Relaxed point defects in Sc2GeO5 (C2/c)

Each is one defect in a periodic cell, named by the atoms that it adds and removes. Nearby atoms may have rearranged, and its site needn't be the most stable one. Unless it was free, the lattice is the bulk crystal's, which may come from another functional.

Mn in place of one Ge atom (Ge11MnO60Sc24, atomic moments summing to 2.9 μB), loosely relaxed in r2SCAN:
96
Lattice="0 10.491 0 -0.6483 0 10.6351 10.9181 0 0.0017" pbc="T T T"
Ge 7.258 1.122 0.481
O 5.762 2.038 0.528
Ge 1.796 6.362 0.46
O 0.3 7.273 0.5
Sc 3.728 1.538 0.668
Sc 9.181 6.799 0.674
Sc 10.755 1.448 0.755
O 1.77 2.106 0.8
Sc 5.29 6.715 0.757
O 7.224 7.363 0.808
O 8.718 1.857 1.127
O 3.246 7.114 1.104
O 5.501 4.735 1.239
O 1.608 4.768 1.205
O 8.951 4.755 1.216
O 0.073 9.964 1.217
O 3.454 9.986 1.191
O 7.045 10.021 1.219
O 3.797 2.785 2.373
O 9.264 8.056 2.36
Sc 1.752 3.307 2.594
Sc 7.212 8.558 2.619
O -0.146 2.447 2.672
Sc 8.822 3.299 2.72
Ge 5.281 3.717 2.681
O 5.28 7.742 2.665
Sc 3.34 8.552 2.71
Ge -0.162 8.964 2.67
O 6.774 2.81 2.987
O 1.308 8.023 2.972
O 5.049 4.743 4.115
O 1.523 4.768 4.063
O 8.923 4.791 4.1
O 7.125 10.014 4.125
O 10.562 9.994 4.109
O 3.393 10.08 4.099
O 7.321 7.154 4.243
O 1.893 2.113 4.447
O 8.816 2.117 4.523
O 3.35 7.375 4.522
Sc -0.182 1.5 4.597
Sc 5.282 6.726 4.58
Sc 6.866 1.557 4.677
Sc 1.39 6.752 4.664
O 4.835 2.053 4.835
O 10.28 7.283 4.827
Ge 3.33 1.164 4.9
Ge 8.775 6.381 4.854
O -0.087 3.301 5.731
Mn 1.547 3.982 5.685
O 5.409 8.482 5.81
Ge 6.925 9.368 5.792
Sc 8.847 3.721 5.986
Sc 3.37 8.936 5.981
O 6.912 3.11 6.136
Sc 4.999 3.798 6.102
O 1.43 8.327 6.128
Sc 10.431 9.018 6.07
O 8.388 8.628 6.428
O -0.254 0.517 6.538
O 6.736 0.466 6.542
O 3.04 3.467 6.538
O 1.378 5.588 6.46
O 8.581 5.746 6.525
O 5.247 5.779 6.541
O 3.153 0.49 6.551
O 8.968 2.45 7.667
O 3.478 7.663 7.654
Sc 6.924 1.933 7.946
Sc 1.442 7.112 7.893
Ge -0.478 1.521 7.99
Sc 3.08 1.966 8.043
O 5.02 2.747 8.03
Ge 4.976 6.774 7.988
Sc 8.497 7.186 8.033
O -0.485 7.974 7.972
O 1.009 2.441 8.27
O 6.453 7.706 8.29
O 3.203 0.463 9.433
O 10.22 0.493 9.423
O 1.335 5.707 9.43
O 4.762 5.749 9.426
O 8.666 5.71 9.434
O 6.817 0.479 9.452
O 1.564 8.575 9.511
O 7.035 3.353 9.574
O 8.503 8.366 9.849
O 3.051 3.118 9.862
Sc 4.991 3.77 9.912
Sc -0.474 8.997 9.883
Sc 1.093 3.674 9.965
Sc 6.544 8.936 9.986
O 9.977 3.185 10.139
O 4.505 8.437 10.125
Ge 8.492 4.118 10.181
Ge 3.006 9.351 10.153

Mn in place of one Ge atom (Ge11MnO60Sc24, charge +2, atomic moments summing to 1 μB), relaxed in r2SCAN:
96
Lattice="0 10.491 0 -0.6483 0 10.6351 10.9181 0 0.0017" pbc="T T T"
Ge 7.258 1.118 0.469
O 5.77 2.048 0.512
Ge 1.791 6.356 0.48
O 0.301 7.278 0.516
Sc 3.755 1.533 0.663
Sc 10.733 1.457 0.729
Sc 5.299 6.698 0.745
Sc 9.171 6.78 0.662
O 1.773 2.099 0.793
O 7.223 7.359 0.798
O 8.713 1.873 1.107
O 3.247 7.136 1.074
O 5.497 4.718 1.213
O 8.928 4.739 1.195
O 1.625 4.766 1.243
O 0.053 9.978 1.213
O 3.478 9.998 1.203
O 7.054 10.017 1.205
O 3.822 2.756 2.369
O 9.267 8.02 2.365
Sc 1.782 3.217 2.545
Sc 7.219 8.547 2.605
Ge 10.742 8.95 2.638
O -0.148 2.459 2.667
Sc 8.833 3.311 2.703
Ge 5.296 3.711 2.659
O 5.29 7.72 2.66
Sc 3.385 8.546 2.693
O 6.793 2.819 2.997
O 1.32 8.048 2.959
O 5.037 4.735 4.094
O 9.058 4.775 4.124
O 3.499 10.023 4.101
O 7.132 10.006 4.117
O 10.544 9.959 4.095
O 1.681 4.758 4.183
O 7.337 7.106 4.214
O 1.882 1.956 4.294
Sc -0.163 1.402 4.532
O 3.354 7.365 4.525
Sc 6.881 1.538 4.648
O 8.862 2.137 4.559
Sc 5.301 6.719 4.567
Sc 1.401 6.894 4.63
Ge 3.342 1.119 4.837
O 4.823 2.057 4.85
Ge 8.797 6.374 4.846
O 10.3 7.281 4.851
Mn 1.484 4.147 5.739
O 0.063 3.329 5.797
O 5.428 8.457 5.817
Ge 6.929 9.368 5.787
Sc 8.802 3.72 5.991
Sc 3.409 8.936 5.987
O 6.91 3.136 6.111
Sc 5.036 3.798 6.051
O 1.438 8.325 6.132
Sc 10.411 9.024 6.091
O 2.856 3.499 6.38
O 8.387 8.617 6.419
O -0.242 0.537 6.512
O 3.121 0.499 6.511
O 6.741 0.477 6.521
O 1.254 5.598 6.501
O 8.597 5.735 6.516
O 5.19 5.758 6.534
O 8.975 2.455 7.631
O 3.47 7.654 7.654
Sc 6.896 1.927 7.934
O 4.93 2.773 7.93
Ge -0.487 1.508 7.988
Ge 4.972 6.765 7.987
Sc 1.443 7.245 8.004
Sc 8.488 7.18 8.035
O -0.484 8.006 7.983
Sc 3.049 1.867 8.072
O 1.007 2.434 8.259
O 6.454 7.686 8.282
O 3.24 0.438 9.433
O 6.8 0.489 9.431
O 10.193 0.496 9.416
O 1.327 5.725 9.431
O 4.742 5.741 9.417
O 8.676 5.703 9.424
O 7.013 3.364 9.513
O 1.552 8.638 9.526
O 3.038 3.098 9.836
O 8.496 8.357 9.845
Sc 4.972 3.773 9.89
Sc -0.507 9.01 9.907
Sc 1.086 3.679 9.964
Sc 6.543 8.932 9.975
O 9.97 3.187 10.118
O 4.509 8.417 10.108
Ge 8.472 4.109 10.156
Ge 3.027 9.339 10.185
